Relaxed structures from a DFT study of Ti at the Σ5 (001) twist grain boundary in fcc Ir

They can include metastable forms and reference structures, such as a clean host or a free molecule. Learned potentials proposed many of the starting structures, and made any amorphous part.

A periodic cell (Ir139Ti), relaxed in r2SCAN with the first 20 atoms held:
140
Lattice="6.0794 6.0794 0 -6.0794 6.0794 0 -1.2228 -2.4329 27.4378" pbc="T T T"
Ir -0.001 0.001 0.864
Ir -0.001 6.08 0.864
Ir -1.23 2.445 1.172
Ir 1.23 3.635 1.172
Ir -2.444 4.85 1.172
Ir 3.635 4.849 1.172
Ir -3.634 7.31 1.171
Ir 2.445 7.31 1.171
Ir -1.23 8.524 1.172
Ir 1.23 9.714 1.172
Ir -1.815 -0.624 26.271
Ir -0.621 1.839 26.271
Ir -3.026 3.052 26.274
Ir 3.053 3.052 26.274
Ir -5.492 4.243 26.271
Ir 0.587 4.243 26.271
Ir -1.815 5.455 26.271
Ir -0.621 7.919 26.271
Ir -4.259 6.686 26.572
Ir 1.82 6.686 26.572
Ir 0.605 1.808 3
Ir -3.04 3.038 3.041
Ir 3.039 3.038 3.041
Ir -0.606 4.266 3.001
Ir -4.268 5.471 3.002
Ir 1.812 5.471 3.002
Ir -1.811 6.684 3.002
Ir 4.268 6.684 3.002
Ir 0.605 7.887 3
Ir -0.606 10.345 3.002
Ir -0.001 -0.005 4.942
Ir -1.205 2.429 4.94
Ir 1.203 3.641 4.94
Ir -2.435 4.871 4.94
Ir 3.644 4.87 4.94
Ir -0.001 6.075 4.942
Ir -3.645 7.28 4.94
Ir 2.433 7.279 4.939
Ir -1.205 8.509 4.94
Ir 1.204 9.72 4.94
Ir 0.621 1.815 6.862
Ir -3.041 3.033 6.862
Ir 3.039 3.033 6.863
Ir -0.624 4.251 6.862
Ir -4.26 5.451 6.863
Ir 1.819 5.451 6.862
Ir -1.822 6.695 6.862
Ir 4.256 6.694 6.86
Ir 0.622 7.894 6.862
Ir -0.624 10.331 6.863
Ir -0.002 -0.009 8.783
Ir -1.206 2.426 8.786
Ir 1.202 3.637 8.784
Ir -2.435 4.865 8.785
Ir 3.642 4.867 8.786
Ir -0.002 6.072 8.782
Ir -3.648 7.273 8.784
Ir 2.433 7.275 8.785
Ir -1.207 8.505 8.785
Ir 1.203 9.716 8.786
Ir -1.813 0.596 10.725
Ir 0.603 1.799 10.724
Ir -3.041 3.027 10.684
Ir 3.037 3.023 10.684
Ir -0.608 4.258 10.725
Ir -4.271 5.46 10.723
Ir 1.811 5.462 10.721
Ir -1.814 6.676 10.726
Ir 0.601 7.879 10.724
Ir -0.61 10.338 10.725
Ir -4.86 3.613 12.546
Ir 1.227 3.626 12.548
Ir -1.232 2.435 12.557
Ir -2.453 4.835 12.554
Ir 3.631 4.831 12.554
Ir -3.636 7.298 12.553
Ir 2.45 7.297 12.555
Ir -1.235 8.511 12.556
Ir 0.005 -0.013 12.85
Ir 0.002 6.049 12.83
Ir -3.046 3.038 14.592
Ir 3.018 3.054 14.612
Ir -0.587 1.825 14.899
Ir -5.464 4.294 14.894
Ir 0.583 4.297 14.887
Ir -1.823 5.492 14.888
Ir 4.276 5.517 14.874
Ir -4.274 6.691 14.896
Ir 1.793 6.69 14.89
Ir -0.601 7.894 14.895
Ti -1.242 9.755 16.645
Ir -2.415 1.211 16.717
Ir 1.26 2.465 16.716
Ir -1.229 3.658 16.718
Ir -3.673 4.838 16.72
Ir 2.445 4.858 16.706
Ir -2.424 7.33 16.716
Ir 1.206 8.527 16.717
Ir -0.006 -0.004 16.763
Ir -0.033 6.119 16.759
Ir -1.829 -0.611 18.647
Ir 3.048 3.056 18.644
Ir -0.6 1.844 18.657
Ir -3.045 3.042 18.654
Ir -5.484 4.247 18.654
Ir 0.606 4.26 18.651
Ir -1.846 5.486 18.659
Ir -4.247 6.693 18.663
Ir 1.834 6.689 18.661
Ir -0.609 7.929 18.66
Ir -0.004 -0.005 20.58
Ir -2.437 1.241 20.588
Ir -4.874 2.432 20.577
Ir 1.195 2.421 20.589
Ir -1.218 3.66 20.571
Ir -3.634 4.881 20.594
Ir 2.433 4.868 20.576
Ir 0.009 6.068 20.597
Ir -2.427 7.314 20.576
Ir -1.22 9.74 20.564
Ir -1.822 -0.595 22.5
Ir -0.609 1.819 22.501
Ir -3.051 3.042 22.497
Ir 3.026 3.048 22.492
Ir -5.463 4.255 22.499
Ir 0.615 4.261 22.5
Ir -1.829 5.485 22.502
Ir -4.258 6.692 22.508
Ir 1.823 6.691 22.509
Ir -0.615 7.898 22.499
Ir 0.008 0.003 24.443
Ir -2.446 1.217 24.441
Ir -4.864 2.425 24.44
Ir 1.215 2.426 24.439
Ir -1.22 3.648 24.401
Ir -3.65 4.873 24.438
Ir 2.428 4.874 24.439
Ir 0.006 6.083 24.442
Ir -2.448 7.297 24.442
Ir -1.221 9.727 24.4

A periodic cell (Ir139Ti), relaxed in r2SCAN with the first 20 atoms held:
140
Lattice="6.0794 6.0794 0 -6.0794 6.0794 0 -1.2228 -2.4329 27.4378" pbc="T T T"
Ir -0.001 0.001 0.864
Ir -0.001 6.08 0.864
Ir -1.23 2.445 1.172
Ir 1.23 3.635 1.172
Ir -2.444 4.85 1.172
Ir 3.635 4.849 1.172
Ir -3.634 7.31 1.171
Ir 2.445 7.31 1.171
Ir -1.23 8.524 1.172
Ir 1.23 9.714 1.172
Ir -1.815 -0.624 26.271
Ir -0.621 1.839 26.271
Ir -3.026 3.052 26.274
Ir 3.053 3.052 26.274
Ir -5.492 4.243 26.271
Ir 0.587 4.243 26.271
Ir -1.815 5.455 26.271
Ir -0.621 7.919 26.271
Ir -4.259 6.686 26.572
Ir 1.82 6.686 26.572
Ir 0.604 1.812 3.001
Ir -3.041 3.041 3.04
Ir 3.038 3.04 3.041
Ir -0.607 4.269 3.002
Ir -4.269 5.474 3.002
Ir 1.81 5.474 3.002
Ir -1.813 6.687 3.002
Ir 4.266 6.687 3.003
Ir 0.604 7.891 3.001
Ir -0.607 10.348 3.002
Ir -0.003 0.003 4.942
Ir -1.207 2.437 4.94
Ir 1.201 3.647 4.94
Ir -2.438 4.877 4.939
Ir 3.642 4.878 4.94
Ir -0.004 6.081 4.942
Ir -3.648 7.286 4.94
Ir 2.43 7.286 4.94
Ir -1.208 8.516 4.94
Ir 1.201 9.727 4.94
Ir 0.618 1.824 6.862
Ir -3.045 3.043 6.863
Ir 3.035 3.043 6.864
Ir -0.628 4.261 6.863
Ir -4.263 5.46 6.862
Ir 1.816 5.461 6.863
Ir -1.827 6.704 6.862
Ir 4.253 6.705 6.861
Ir 0.617 7.904 6.861
Ir -0.628 10.341 6.863
Ir -0.006 0.004 8.783
Ir -1.212 2.436 8.785
Ir 1.196 3.65 8.784
Ir -2.441 4.878 8.786
Ir 3.639 4.88 8.784
Ir -0.008 6.084 8.783
Ir -3.652 7.288 8.785
Ir 2.428 7.288 8.786
Ir -1.211 8.518 8.786
Ir 1.198 9.728 8.785
Ir -1.82 0.612 10.724
Ir 0.598 1.818 10.727
Ir -3.049 3.044 10.685
Ir 3.027 3.045 10.683
Ir -0.616 4.275 10.725
Ir -4.279 5.48 10.723
Ir 1.801 5.479 10.722
Ir -1.82 6.693 10.723
Ir 0.597 7.894 10.726
Ir -0.615 10.35 10.723
Ir -2.467 4.863 12.545
Ir 3.624 4.855 12.549
Ir -1.24 2.454 12.556
Ir -4.86 3.636 12.555
Ir 1.222 3.643 12.551
Ir -3.643 7.319 12.557
Ir 2.441 7.316 12.557
Ir -1.244 8.529 12.555
Ir -0.027 0 12.828
Ir -0.006 6.078 12.849
Ir -3.05 3.041 14.592
Ir 3.044 3.056 14.61
Ir -0.6 1.816 14.894
Ir -5.476 4.279 14.895
Ir 0.604 4.266 14.899
Ir -1.79 5.458 14.891
Ir 4.293 5.49 14.887
Ir -4.275 6.674 14.887
Ir 1.82 6.657 14.892
Ir -0.571 7.877 14.878
Ti -2.411 7.316 16.643
Ir -2.429 1.221 16.723
Ir 1.252 2.416 16.714
Ir -1.248 3.665 16.716
Ir 2.458 4.818 16.718
Ir -3.636 4.873 16.718
Ir 1.209 8.487 16.715
Ir -1.227 9.707 16.704
Ir 0.034 0.028 16.76
Ir -0.009 6.081 16.764
Ir 3.05 3.021 18.643
Ir -0.616 7.901 18.646
Ir -1.826 -0.611 18.651
Ir -0.599 1.839 18.66
Ir -3.042 3.039 18.654
Ir -5.473 4.24 18.652
Ir 0.61 4.24 18.655
Ir -1.837 5.48 18.655
Ir -4.233 6.683 18.668
Ir 1.84 6.676 18.664
Ir -0.007 -0.02 20.596
Ir -2.425 1.219 20.578
Ir -4.858 2.429 20.588
Ir 1.215 2.419 20.578
Ir -1.205 3.635 20.587
Ir -3.643 4.862 20.576
Ir 2.426 4.874 20.588
Ir -0.002 6.073 20.581
Ir -2.424 7.302 20.572
Ir -1.217 9.729 20.568
Ir -1.817 -0.597 22.501
Ir -0.612 1.817 22.502
Ir -3.055 3.038 22.496
Ir 3.031 3.041 22.491
Ir -5.461 4.248 22.505
Ir 0.62 4.25 22.504
Ir -1.823 5.479 22.499
Ir -4.254 6.686 22.503
Ir 1.826 6.681 22.506
Ir -0.612 7.89 22.5
Ir 0.009 0.003 24.443
Ir -2.447 1.214 24.445
Ir -4.863 2.418 24.439
Ir 1.217 2.421 24.44
Ir -1.222 3.645 24.399
Ir -3.65 4.872 24.438
Ir 2.432 4.869 24.439
Ir 0.01 6.079 24.444
Ir -2.447 7.294 24.443
Ir -1.221 9.724 24.399

A periodic cell (Ir139Ti), relaxed in r2SCAN with the first 20 atoms held:
140
Lattice="6.0794 6.0794 0 -6.0794 6.0794 0 -1.2228 -2.4329 27.4378" pbc="T T T"
Ir -0.001 0.001 0.864
Ir -0.001 6.08 0.864
Ir -1.23 2.445 1.172
Ir 1.23 3.635 1.172
Ir -2.444 4.85 1.172
Ir 3.635 4.849 1.172
Ir -3.634 7.31 1.171
Ir 2.445 7.31 1.171
Ir -1.23 8.524 1.172
Ir 1.23 9.714 1.172
Ir -1.815 -0.624 26.271
Ir -0.621 1.839 26.271
Ir -3.026 3.052 26.274
Ir 3.053 3.052 26.274
Ir -5.492 4.243 26.271
Ir 0.587 4.243 26.271
Ir -1.815 5.455 26.271
Ir -0.621 7.919 26.271
Ir -4.259 6.686 26.572
Ir 1.82 6.686 26.572
Ir 0.608 1.813 3.001
Ir -3.038 3.042 3.04
Ir 3.041 3.042 3.041
Ir -0.603 4.271 3.001
Ir -4.265 5.476 3.003
Ir 1.815 5.475 3.002
Ir -1.809 6.688 3.002
Ir 4.271 6.688 3.002
Ir 0.608 7.893 3.001
Ir -0.603 10.35 3.001
Ir 0.004 0.005 4.942
Ir -1.201 2.44 4.939
Ir 1.208 3.65 4.94
Ir -2.43 4.88 4.939
Ir 3.649 4.88 4.94
Ir 0.004 6.084 4.941
Ir -3.641 7.289 4.94
Ir 2.439 7.289 4.94
Ir -1.2 8.519 4.94
Ir 1.208 9.73 4.94
Ir 0.628 1.829 6.862
Ir -3.035 3.046 6.863
Ir 3.045 3.047 6.863
Ir -0.618 4.264 6.863
Ir -4.253 5.465 6.861
Ir 1.826 5.464 6.862
Ir -1.816 6.708 6.861
Ir 4.263 6.708 6.862
Ir 0.628 7.908 6.862
Ir -0.617 10.345 6.863
Ir 0.007 0.01 8.783
Ir -1.198 2.443 8.785
Ir 1.212 3.654 8.785
Ir -2.429 4.884 8.785
Ir 3.652 4.885 8.784
Ir 0.006 6.088 8.782
Ir -3.638 7.292 8.786
Ir 2.439 7.294 8.785
Ir -1.197 8.521 8.784
Ir 1.21 9.732 8.786
Ir -1.804 0.62 10.723
Ir 0.615 1.822 10.725
Ir -3.032 3.052 10.684
Ir 3.049 3.055 10.683
Ir -0.596 4.281 10.724
Ir -4.263 5.484 10.725
Ir 1.819 5.483 10.726
Ir -1.807 6.697 10.722
Ir 0.614 7.902 10.726
Ir -0.598 10.361 10.724
Ir -1.212 2.467 12.547
Ir 3.643 4.86 12.549
Ir -1.219 8.536 12.55
Ir -4.839 3.646 12.556
Ir 1.243 3.65 12.556
Ir -2.442 4.861 12.552
Ir -3.624 7.327 12.556
Ir 2.461 7.323 12.557
Ir 0.005 0.009 12.848
Ir 0.006 6.107 12.829
Ir -3.045 3.043 14.591
Ir 3.049 3.026 14.612
Ir -0.629 1.783 14.895
Ir -5.508 4.252 14.896
Ir 0.586 4.264 14.892
Ir -1.805 5.469 14.893
Ir 4.261 5.466 14.897
Ir -4.286 6.641 14.874
Ir 1.81 6.667 14.886
Ir -0.598 7.859 14.89
Ti 1.232 2.401 16.641
Ir -2.42 1.238 16.72
Ir -1.212 3.628 16.717
Ir 2.409 4.824 16.716
Ir -3.678 4.864 16.716
Ir -2.459 7.297 16.708
Ir 1.22 8.498 16.72
Ir -1.269 9.691 16.713
Ir -0.002 0.006 16.763
Ir 0.024 6.042 16.76
Ir 3.018 3.022 18.644
Ir -1.843 -0.616 18.654
Ir -0.605 1.831 18.654
Ir -3.047 3.033 18.654
Ir -5.488 4.234 18.656
Ir 0.599 4.226 18.661
Ir -1.847 5.469 18.653
Ir -4.262 6.689 18.655
Ir 1.834 6.671 18.666
Ir -0.616 7.897 18.651
Ir -0.003 -0.012 20.581
Ir -2.449 1.208 20.593
Ir -4.879 2.417 20.579
Ir 1.203 2.417 20.572
Ir -1.224 3.644 20.571
Ir -3.647 4.846 20.587
Ir 2.424 4.853 20.577
Ir -0.016 6.074 20.596
Ir -2.435 7.299 20.576
Ir -1.211 9.734 20.581
Ir -1.827 -0.603 22.504
Ir -0.617 1.81 22.5
Ir -3.061 3.043 22.497
Ir 3.023 3.036 22.491
Ir -5.471 4.245 22.502
Ir 0.615 4.246 22.499
Ir -1.829 5.478 22.505
Ir -4.263 6.683 22.504
Ir 1.823 6.685 22.506
Ir -0.614 7.883 22.5
Ir 0.007 -0.001 24.444
Ir -2.449 1.215 24.442
Ir -4.867 2.419 24.443
Ir 1.214 2.42 24.44
Ir -1.222 3.643 24.398
Ir -3.653 4.87 24.438
Ir 2.427 4.87 24.438
Ir 0.011 6.077 24.444
Ir -2.45 7.292 24.443
Ir -1.223 9.72 24.398

A periodic cell (Ir139Ti), relaxed in r2SCAN with the first 20 atoms held:
140
Lattice="6.0794 6.0794 0 -6.0794 6.0794 0 -1.2228 -2.4329 27.4378" pbc="T T T"
Ir -0.001 0.001 0.864
Ir -0.001 6.08 0.864
Ir -1.23 2.445 1.172
Ir 1.23 3.635 1.172
Ir -2.444 4.85 1.172
Ir 3.635 4.849 1.172
Ir -3.634 7.31 1.171
Ir 2.445 7.31 1.171
Ir -1.23 8.524 1.172
Ir 1.23 9.714 1.172
Ir -1.815 -0.624 26.271
Ir -0.621 1.839 26.271
Ir -3.026 3.052 26.274
Ir 3.053 3.052 26.274
Ir -5.492 4.243 26.271
Ir 0.587 4.243 26.271
Ir -1.815 5.455 26.271
Ir -0.621 7.919 26.271
Ir -4.259 6.686 26.572
Ir 1.82 6.686 26.572
Ir 0.609 1.809 3
Ir -3.037 3.039 3.04
Ir 3.042 3.039 3.04
Ir -0.602 4.267 3.001
Ir -4.264 5.472 3.003
Ir 1.816 5.472 3.003
Ir -1.808 6.685 3.002
Ir 4.271 6.685 3.002
Ir 0.609 7.889 3.001
Ir -0.602 10.347 3.002
Ir 0.007 -0.002 4.942
Ir -1.198 2.432 4.94
Ir 1.21 3.643 4.94
Ir -2.428 4.873 4.94
Ir 3.652 4.873 4.94
Ir 0.006 6.077 4.942
Ir -3.639 7.282 4.94
Ir 2.441 7.282 4.94
Ir -1.198 8.511 4.94
Ir 1.211 9.722 4.941
Ir 0.631 1.818 6.863
Ir -3.031 3.036 6.864
Ir 3.049 3.037 6.863
Ir -0.614 4.255 6.863
Ir -4.25 5.454 6.863
Ir 1.83 5.454 6.862
Ir -1.813 6.698 6.862
Ir 4.268 6.698 6.862
Ir 0.631 7.897 6.862
Ir -0.614 10.334 6.862
Ir 0.012 -0.005 8.783
Ir -1.191 2.429 8.784
Ir 1.217 3.643 8.785
Ir -2.424 4.87 8.786
Ir 3.655 4.87 8.786
Ir 0.01 6.075 8.783
Ir -3.634 7.28 8.786
Ir 2.444 7.278 8.784
Ir -1.193 8.509 8.785
Ir 1.216 9.719 8.786
Ir -1.797 0.601 10.723
Ir 0.622 1.806 10.725
Ir -3.021 3.032 10.684
Ir 3.055 3.034 10.685
Ir -0.592 4.263 10.727
Ir -4.256 5.466 10.724
Ir 1.825 5.468 10.725
Ir -1.796 6.678 10.724
Ir 0.62 7.888 10.724
Ir -0.592 10.345 10.726
Ir -3.606 7.295 12.549
Ir -1.214 2.438 12.55
Ir -4.828 3.631 12.556
Ir 1.248 3.626 12.556
Ir -2.43 4.839 12.555
Ir 3.646 4.841 12.555
Ir 2.463 7.303 12.551
Ir -1.212 8.523 12.555
Ir 0.016 -0.003 12.848
Ir 0.035 6.075 12.83
Ir -3.054 3.024 14.612
Ir 3.039 3.039 14.592
Ir -0.62 1.812 14.901
Ir -5.523 4.28 14.876
Ir 0.584 4.262 14.891
Ir -1.818 5.485 14.889
Ir 4.248 5.503 14.894
Ir -4.303 6.702 14.89
Ir 1.775 6.67 14.886
Ir -0.617 7.879 14.897
Ti -3.682 4.841 16.64
Ir -2.473 1.259 16.718
Ir 1.238 2.413 16.718
Ir -1.262 3.661 16.712
Ir 2.415 4.856 16.722
Ir -2.457 7.283 16.718
Ir 1.218 8.531 16.706
Ir -1.218 9.75 16.712
Ir 0.001 0 16.765
Ir -0.044 6.053 16.759
Ir -3.061 3.056 18.644
Ir -5.473 4.257 18.647
Ir -1.852 -0.596 18.657
Ir -0.619 1.837 18.654
Ir 3.029 3.039 18.654
Ir 0.589 4.239 18.659
Ir -1.86 5.474 18.66
Ir -4.254 6.678 18.662
Ir 1.814 6.69 18.659
Ir -0.616 7.918 18.652
Ir -0.007 -0.008 20.582
Ir -2.429 1.215 20.587
Ir -4.88 2.428 20.576
Ir 1.188 2.442 20.594
Ir -1.232 3.657 20.571
Ir -3.658 4.865 20.572
Ir 2.421 4.867 20.578
Ir 0 6.082 20.596
Ir -2.439 7.305 20.576
Ir -1.24 9.728 20.581
Ir -1.833 -0.591 22.5
Ir -0.619 1.815 22.505
Ir -3.062 3.044 22.492
Ir 3.024 3.047 22.497
Ir 0.613 4.249 22.502
Ir -5.468 4.255 22.499
Ir -1.832 5.484 22.499
Ir -4.263 6.69 22.504
Ir 1.811 6.687 22.505
Ir -0.619 7.897 22.504
Ir 0.004 0.002 24.444
Ir -2.455 1.217 24.444
Ir -4.867 2.424 24.439
Ir 1.214 2.423 24.44
Ir -1.225 3.647 24.399
Ir -3.654 4.874 24.44
Ir 2.426 4.875 24.442
Ir 0.003 6.078 24.443
Ir -2.452 7.296 24.442
Ir -1.224 9.729 24.399

A periodic cell (Ir139Ti), relaxed in r2SCAN with the first 20 atoms held:
140
Lattice="6.0794 6.0794 0 -6.0794 6.0794 0 -1.2228 -2.4329 27.4378" pbc="T T T"
Ir -0.001 0.001 0.864
Ir -0.001 6.08 0.864
Ir -1.23 2.445 1.172
Ir 1.23 3.635 1.172
Ir -2.444 4.85 1.172
Ir 3.635 4.849 1.172
Ir -3.634 7.31 1.171
Ir 2.445 7.31 1.171
Ir -1.23 8.524 1.172
Ir 1.23 9.714 1.172
Ir -1.815 -0.624 26.271
Ir -0.621 1.839 26.271
Ir -3.026 3.052 26.274
Ir 3.053 3.052 26.274
Ir -5.492 4.243 26.271
Ir 0.587 4.243 26.271
Ir -1.815 5.455 26.271
Ir -0.621 7.919 26.271
Ir -4.259 6.686 26.572
Ir 1.82 6.686 26.572
Ir 0.609 1.811 3.001
Ir -3.037 3.037 3.042
Ir 3.042 3.04 3.042
Ir -0.603 4.269 3.002
Ir -4.265 5.474 3.003
Ir 1.812 5.474 3.002
Ir -1.81 6.69 3.003
Ir 4.272 6.687 3.001
Ir 0.61 7.892 2.998
Ir -0.601 10.35 3.001
Ir 0.007 0.002 4.946
Ir -1.199 2.435 4.944
Ir 1.208 3.649 4.943
Ir -2.43 4.879 4.936
Ir 3.651 4.877 4.938
Ir 0.001 6.085 4.941
Ir -3.64 7.288 4.943
Ir 2.438 7.282 4.941
Ir -1.197 8.521 4.941
Ir 1.215 9.725 4.943
Ir 1.839 5.476 6.848
Ir 0.629 1.824 6.869
Ir 3.044 3.039 6.867
Ir -3.043 3.052 6.852
Ir -0.612 4.259 6.866
Ir -4.253 5.463 6.866
Ir -1.802 6.696 6.854
Ir 4.269 6.705 6.864
Ir 0.629 7.907 6.863
Ir -0.622 10.328 6.854
Ir 0.017 0.016 8.79
Ir -1.186 2.435 8.78
Ir 1.209 3.64 8.786
Ir -2.429 4.881 8.789
Ir 3.656 4.879 8.787
Ir 0.006 6.081 8.78
Ir -3.651 7.297 8.795
Ir 2.447 7.279 8.781
Ir -1.192 8.523 8.784
Ir 1.221 9.731 8.79
Ir -1.782 0.622 10.725
Ir -2.999 3.011 10.683
Ir 3.038 3.039 10.678
Ir -0.586 4.25 10.723
Ir -4.262 5.493 10.735
Ir 1.798 5.456 10.721
Ir -1.824 6.71 10.724
Ir 0.619 7.895 10.72
Ir -0.572 10.384 10.725
Ti 0.639 1.804 10.8
Ir -1.222 2.449 12.55
Ir 1.258 3.664 12.549
Ir -2.43 4.84 12.546
Ir 3.651 4.853 12.542
Ir -1.209 8.542 12.545
Ir -4.819 3.63 12.553
Ir -3.596 7.321 12.568
Ir 2.456 7.303 12.552
Ir 0.015 -0.016 12.831
Ir 0 6.079 12.852
Ir -3.075 3.037 14.615
Ir 3.024 3.039 14.595
Ir -0.617 1.798 14.887
Ir -5.501 4.262 14.893
Ir 0.567 4.255 14.895
Ir -1.826 5.484 14.885
Ir 4.255 5.477 14.889
Ir -4.295 6.669 14.883
Ir 1.789 6.664 14.882
Ir -0.613 7.88 14.887
Ir -2.449 1.218 16.716
Ir 1.214 2.424 16.716
Ir -1.246 3.64 16.713
Ir 2.412 4.847 16.719
Ir -3.665 4.851 16.721
Ir -2.45 7.3 16.717
Ir 1.214 8.505 16.715
Ir -1.246 9.72 16.714
Ir -0.019 -0.006 16.76
Ir -0.016 6.075 16.759
Ir -1.851 -0.61 18.657
Ir -0.619 1.828 18.655
Ir -3.053 3.035 18.652
Ir 3.024 3.034 18.652
Ir -5.486 4.239 18.657
Ir 0.593 4.241 18.655
Ir -1.849 5.47 18.656
Ir -4.258 6.679 18.662
Ir 1.819 6.681 18.664
Ir -0.618 7.908 18.655
Ir -0.01 -0.011 20.585
Ir -2.437 1.221 20.579
Ir -4.882 2.419 20.58
Ir 1.198 2.419 20.58
Ir -1.228 3.652 20.573
Ir -3.659 4.859 20.58
Ir 2.422 4.86 20.579
Ir -0.01 6.068 20.586
Ir -2.438 7.3 20.581
Ir -1.229 9.73 20.572
Ir -1.831 -0.6 22.502
Ir -0.62 1.812 22.503
Ir -3.06 3.04 22.496
Ir 3.019 3.04 22.497
Ir -5.469 4.249 22.502
Ir 0.611 4.249 22.503
Ir -1.831 5.479 22.502
Ir -4.264 6.685 22.508
Ir 1.816 6.685 22.508
Ir -0.62 7.891 22.503
Ir 0.005 -0.001 24.444
Ir -2.452 1.214 24.442
Ir -4.868 2.421 24.44
Ir 1.212 2.421 24.44
Ir -1.224 3.644 24.4
Ir -3.654 4.872 24.439
Ir 2.426 4.872 24.439
Ir 0.005 6.079 24.444
Ir -2.451 7.293 24.442
Ir -1.224 9.724 24.399

A periodic cell (Ir139Ti), relaxed in r2SCAN with the first 20 atoms held:
140
Lattice="6.0794 6.0794 0 -6.0794 6.0794 0 -1.2228 -2.4329 27.4378" pbc="T T T"
Ir -0.001 0.001 0.864
Ir -0.001 6.08 0.864
Ir -1.23 2.445 1.172
Ir 1.23 3.635 1.172
Ir -2.444 4.85 1.172
Ir 3.635 4.849 1.172
Ir -3.634 7.31 1.171
Ir 2.445 7.31 1.171
Ir -1.23 8.524 1.172
Ir 1.23 9.714 1.172
Ir -1.815 -0.624 26.271
Ir -0.621 1.839 26.271
Ir -3.026 3.052 26.274
Ir 3.053 3.052 26.274
Ir -5.492 4.243 26.271
Ir 0.587 4.243 26.271
Ir -1.815 5.455 26.271
Ir -0.621 7.919 26.271
Ir -4.259 6.686 26.572
Ir 1.82 6.686 26.572
Ir 0.606 1.81 3.001
Ir -3.037 3.043 3.041
Ir 3.04 3.042 3.041
Ir -0.605 4.272 3.001
Ir -4.267 5.475 3.003
Ir 1.811 5.477 3.002
Ir -1.811 6.688 3.002
Ir 4.267 6.689 3
Ir 0.606 7.892 3.002
Ir -0.607 10.348 3.002
Ir -0.003 0.001 4.941
Ir -1.2 2.437 4.942
Ir 1.204 3.65 4.937
Ir -2.434 4.88 4.943
Ir 3.64 4.882 4.941
Ir 0 6.086 4.946
Ir -3.646 7.288 4.943
Ir 2.436 7.294 4.942
Ir -1.207 8.518 4.944
Ir 1.203 9.729 4.939
Ir 0.606 1.839 6.848
Ir -3.05 3.036 6.852
Ir 3.042 3.043 6.868
Ir -0.625 4.269 6.865
Ir -4.258 5.467 6.866
Ir 1.833 5.457 6.853
Ir -1.821 6.707 6.869
Ir 4.255 6.707 6.863
Ir 0.619 7.905 6.865
Ir -0.616 10.355 6.855
Ir 0.002 0.005 8.781
Ir -1.197 2.445 8.782
Ir 1.203 3.655 8.787
Ir -2.434 4.893 8.78
Ir 3.637 4.886 8.784
Ir -0.013 6.095 8.791
Ir -3.639 7.288 8.786
Ir 2.43 7.3 8.79
Ir -1.216 8.506 8.793
Ir 1.201 9.73 8.788
Ir -1.813 0.618 10.719
Ir 0.627 1.798 10.722
Ir 3.045 3.034 10.678
Ir -3.009 3.078 10.683
Ir -0.62 4.297 10.726
Ir -4.248 5.491 10.723
Ir 1.779 5.507 10.723
Ir 0.589 7.898 10.735
Ir -0.627 10.334 10.726
Ti -1.799 6.716 10.799
Ir -4.837 3.651 12.547
Ir 1.23 3.653 12.542
Ir -2.446 4.854 12.549
Ir 3.617 4.866 12.545
Ir -3.656 7.336 12.55
Ir -1.217 2.45 12.551
Ir 2.455 7.338 12.555
Ir -1.236 8.559 12.566
Ir 0.019 6.088 12.83
Ir 0.005 -0.003 12.851
Ir -3.042 3.009 14.615
Ir 3.034 3.029 14.595
Ir -0.595 1.794 14.888
Ir -5.49 4.255 14.887
Ir 0.595 4.258 14.89
Ir -1.805 5.471 14.884
Ir 4.273 5.474 14.884
Ir -4.264 6.651 14.892
Ir 1.808 6.663 14.889
Ir -0.6 7.87 14.889
Ir -2.435 1.213 16.718
Ir 1.229 2.417 16.715
Ir -1.228 3.636 16.711
Ir -3.648 4.84 16.719
Ir 2.43 4.841 16.72
Ir -2.433 7.293 16.719
Ir 1.225 8.499 16.718
Ir -1.231 9.715 16.712
Ir 0 -0.012 16.759
Ir 0.002 6.064 16.76
Ir -1.838 -0.613 18.655
Ir -0.609 1.823 18.656
Ir -3.043 3.031 18.652
Ir 3.038 3.029 18.652
Ir -5.475 4.236 18.656
Ir 0.605 4.234 18.657
Ir -1.837 5.466 18.656
Ir -4.247 6.675 18.662
Ir 1.833 6.676 18.665
Ir -0.606 7.903 18.655
Ir -0.001 -0.015 20.587
Ir -2.428 1.217 20.579
Ir -4.872 2.416 20.58
Ir 1.207 2.416 20.58
Ir -1.219 3.648 20.572
Ir -3.65 4.857 20.58
Ir 2.43 4.856 20.579
Ir -0.001 6.064 20.586
Ir -2.428 7.297 20.579
Ir -1.218 9.726 20.574
Ir -1.824 -0.603 22.502
Ir -0.613 1.809 22.503
Ir -3.053 3.037 22.496
Ir 3.026 3.037 22.496
Ir -5.462 4.247 22.503
Ir 0.617 4.247 22.502
Ir -1.825 5.477 22.503
Ir -4.258 6.683 22.508
Ir 1.823 6.683 22.508
Ir -0.613 7.888 22.503
Ir 0.009 -0.001 24.445
Ir -2.448 1.213 24.442
Ir -4.865 2.42 24.44
Ir 1.216 2.42 24.44
Ir -1.22 3.643 24.399
Ir -3.65 4.87 24.439
Ir 2.429 4.87 24.438
Ir 0.008 6.078 24.444
Ir -2.448 7.292 24.442
Ir -1.221 9.723 24.399
